Relaxed surfaces of Ti3ZnN (Cmcm)

Miller indices refer to the conventional cell with roughly a = 3.1 Å, b = 10.6 Å, c = 8.3 Å. A slab's termination, or an adsorbate's site, needn't be the most stable one. Unless it was free, the lattice is the bulk crystal's, which may come from another functional.

A (001) slab (2 N, 6 Ti and 2 Zn atoms), relaxed in RPBE with the first 5 atoms held:
10
Lattice="3.0956 0 0 1.5478 5.4072 0 0 0 21.3477" pbc="T T F"
Zn 1.548 2.723 5.967
Ti 3.096 0.358 6.201
Ti 3.096 4.063 7.86
N 0 0 8.202
Ti 1.548 1.344 8.544
Zn 3.096 2.724 10.314
Ti 1.548 5.009 10.291
Ti 1.548 1.279 12.048
N 1.548 5.372 12.498
Ti 3.096 4.044 12.64

A (001) slab (2 N, 6 Ti and 2 Zn atoms), relaxed in RPBE with the first 5 atoms held:
10
Lattice="3.0956 0 0 1.5478 5.4072 0 0 0 21.3477" pbc="T T F"
Ti 3.096 4.063 6.205
N 1.548 5.392 6.347
Ti 1.548 1.3 6.804
Zn 3.096 2.757 8.544
Ti 1.548 5.017 8.544
Ti 1.548 1.378 10.347
N 3.096 0.022 10.598
Ti 3.096 4.072 10.993
Ti 3.096 0.363 12.626
Zn 1.548 2.743 12.887

A (001) slab with CO added as an adsorbate (1 C, 4 N, 1 O, 12 Ti and 4 Zn atoms), relaxed in RPBE with the first 10 atoms held:
22
Lattice="1.5478 5.4072 0 -6.1913 0 0 0 0 21.3477" pbc="T T F"
Zn -4.643 2.723 5.967
Zn -1.548 2.723 5.967
Ti -3.096 0.358 6.201
Ti 0 0.358 6.201
Ti -3.096 4.063 7.86
Ti 0 4.063 7.86
N -3.096 0 8.202
N 0 0 8.202
Ti -4.643 1.344 8.544
Ti -1.548 1.344 8.544
Zn -3.073 2.722 10.328
Zn -0.036 2.723 10.304
Ti -4.646 4.97 10.303
Ti -1.538 5.03 10.251
Ti -4.703 1.269 12.027
Ti -1.529 1.34 12.186
N -3.1 0.048 12.38
N -4.622 5.278 12.452
Ti -0.054 4.039 12.672
Ti -2.937 4.018 12.752
C -1.604 2.899 13.639
O -0.425 2.272 13.817

A (001) slab with CO added as an adsorbate (1 C, 4 N, 1 O, 12 Ti and 4 Zn atoms), relaxed in RPBE with the first 10 atoms held:
22
Lattice="1.5478 5.4072 0 -6.1913 0 0 0 0 21.3477" pbc="T T F"
Ti -3.096 4.063 6.205
Ti 0 4.063 6.205
N -4.643 5.392 6.347
N -1.548 5.392 6.347
Ti -4.643 1.3 6.804
Ti -1.548 1.3 6.804
Zn -3.096 2.757 8.544
Zn 0 2.757 8.544
Ti -4.643 5.017 8.544
Ti -1.548 5.017 8.544
Ti -4.645 1.397 10.345
Ti -1.546 1.382 10.341
N -3.096 0.029 10.625
N 0 0.028 10.636
Ti -3.099 4.079 10.879
Ti 0.007 4.054 11.083
Ti -3.015 0.386 12.673
Ti -0.079 0.395 12.674
Zn -4.52 2.685 12.897
Zn -1.732 2.808 12.866
C 0.017 4.236 13.124
O 0.031 5.227 14.075
